Relaxed point defects in K2TiS3 (C2/c)

Each is one defect in a periodic cell, named by the atoms that it adds and removes. Nearby atoms may have rearranged, and its site needn't be the most stable one. Unless it was free, the lattice is the bulk crystal's, which may come from another functional.

One S vacancy (K24S35Ti12), relaxed in r2SCAN:
71
Lattice="-11.7239 0 0.1734 -12.3466 0 13.2287 17.5859 12.5087 -0.26" pbc="T T T"
S 7.459 8.505 -0.1
S 10.156 12.408 -0.147
S -4.194 0.106 0.07
S 1.736 4.115 0.209
S 0.025 7.261 1.022
Ti -0.068 5.077 1.196
K 1.846 9.806 1.426
K -3.964 5.623 1.463
K -9.961 1.143 1.553
K 4.175 5.583 1.585
Ti 5.757 9.032 1.577
Ti -5.862 0.72 1.715
S -5.743 2.942 1.71
K 9.767 9.705 1.659
S 5.698 11.244 1.697
K -1.962 1.463 1.875
S 13.222 12.412 3.107
S 7.266 8.114 3.179
S 4.021 8.4 3.168
S -7.597 0.172 3.363
S -0.728 4.716 3.4
K 1.584 6.995 4.627
K 7.557 11.021 4.629
Ti 11.487 11.763 4.703
Ti 5.507 7.576 4.813
S -0.325 9.542 4.782
S -11.664 1.321 4.962
K -4.556 2.73 4.973
S -6.366 5.361 4.976
K 3.85 11.169 4.972
K -8.167 2.678 5.248
Ti -0.334 3.44 5.279
K -2.164 6.978 5.291
S 3.836 8.269 6.444
S 9.798 12.339 6.365
S 1.319 12.485 6.527
S -2.101 3.853 6.625
S -4.639 8.33 6.607
S -10.421 4.338 6.719
K 1.338 9.638 8.034
S 5.578 11.249 7.996
S -6.256 2.9 8.09
K -10.199 1.372 8.199
K -4.415 5.519 8.155
Ti -6.303 9.037 8.224
S -0.655 7.01 8.272
Ti -17.96 0.683 8.386
K -2.394 9.766 8.371
Ti -12.205 4.799 8.481
K -8.098 5.564 8.466
K -13.982 1.198 8.624
S 1.172 12.456 9.779
S -4.768 8.236 9.855
S -7.987 8.489 9.893
S -13.874 4.087 10.001
S -10.538 4.145 10.038
S -19.654 0.187 10.063
S -0.557 9.65 11.248
K -4.461 11.123 11.26
K -2.422 7.026 11.385
Ti -0.523 11.846 11.387
K -16.357 2.799 11.507
K -10.411 7.033 11.466
Ti -6.439 7.68 11.52
S -12.192 1.231 11.639
Ti -12.227 3.446 11.58
S -6.456 5.455 11.56
K 3.464 11.166 11.561
K -8.277 2.788 11.75
S -14.04 4.161 13.169
S -8.124 8.296 13.151
